Relaxed structures from a DFT study of gaseous SiHClI2; name: chlorodiiodosilane

They can include metastable forms and fragments. An ion may have rearranged or come apart. Learned potentials proposed many of the starting structures.

The cation of SiHClI2 (1 Cl, 1 H, 2 I and 1 Si atoms, charge +1, doublet), relaxed in ωB97X-D3(BJ):
5
pbc="F F F"
Si -0.224 0.291 -0.088
H -0.413 1.085 -1.302
Cl -1.353 0.799 1.459
I 2.122 -0.072 0.454
I -0.132 -2.103 -0.524

The anion of SiHClI2 (1 Cl, 1 H, 2 I and 1 Si atoms, charge -1, doublet), relaxed in ωB97X-D3(BJ):
5
pbc="F F F"
Si 0.122 -0.164 -0.03
H 0.083 0.898 -1.071
Cl -1.238 0.577 1.407
I 2.439 0.58 1.032
I -1.407 -1.892 -1.339
